Crystal record: Ba2V2Ni2AsP3 (C2)

Ba2V2Ni2AsP3 was built from BaVNiP2 (I-4m2; itself a constructed crystal) by replacing 25% of the P by As in an ordered pattern.

We optimised the atoms and lattice with plane-wave r2SCAN in VASP, keeping the symmetry. For comparison we relaxed it with PBEsol (VASP) and the machine-learned potential PET-OMat-S.

Computing times, on virtual CPUs of a shared Intel Xeon server
Method | k-points | One run
r2SCAN (VASP) | 6×6×6 | not given
PBEsol (VASP) | 6×6×6 | not given
PET-OMat-S | n/a | under 1 s on 1 CPU
PBEsol+DMFT (w2dynamics) | 6×6×6 | 14 min on 8 CPUs
One run is the wall time to compute the 10-atom cell from scratch, at fixed geometry with those k-points, plus any analysis of its bands, orbitals and charges, which differs between methods. DMFT's k-points and times are for primitive cells, which can have fewer atoms, and one run covers its bands and all the iterations of its loop.

r2SCAN tends to overstate a metal's moments. The formation energy's elemental references include orthorhombic P. The density of states is a broadened average over interpolated bands, and can be 20% or more from the value at the Fermi level itself. The spins were started parallel, and another order may lie lower.

Property | r2SCAN | PBEsol | PET-OMat-S
Formation energy (eV/atom) | −1.002 | −0.893 | −0.831
Spin moment per atom (μB) | 0.21 | 0.19 | n/a
Volume per atom (Å³) | 19.92 | 19.07 | 20.03
Bulk modulus (GPa) | n/a | n/a | 69
Density of states within 0.4 eV of E_F (states/eV per atom) | 0.44 | 0.55 | n/a

It has no band gap in r2SCAN, and the states at the Fermi level are mainly V d and Ni d. Dynamical mean-field theory (PBEsol+DMFT in w2dynamics; U = 8.5 eV and J = 0.93 eV on Ni d; U = 4.9 eV and J = 0.64 eV on V d; a static U of 2 eV on As p and 2 eV on P p) describes the paramagnet at 600 K. Such results depend on U and J, and some true Mott insulators stay metals. The paramagnet is a metal whose quasiparticles are damped, so its mass enhancement is rough. It has a mass enhancement of 1.8 and unscreened d moments of up to 0.9 μB.

At 0 K, PET-OMat-S finds no imaginary vibration in a supercell of 80 atoms.

The crystal is monoclinic (C2). Its primitive cell in POSCAR format:
Ba2V2Ni2AsP3
1.0
-3.9348 3.933 0
-3.9338 -3.932 0
-1.9669 -1.966 6.4377
As P V Ni Ba
1 3 2 2 2
Direct
0 0.6462 0.7076
0.5 0.1549 0.6902
0.5 0.8475 0.3049
0 0.3465 0.307
0.7474 0.4993 0.4969
0.2526 0.0037 0.4969
0.7449 0.0085 0.4927
0.2551 0.4987 0.4927
0 0.9968 0.0065
0.5 0.4978 0.0045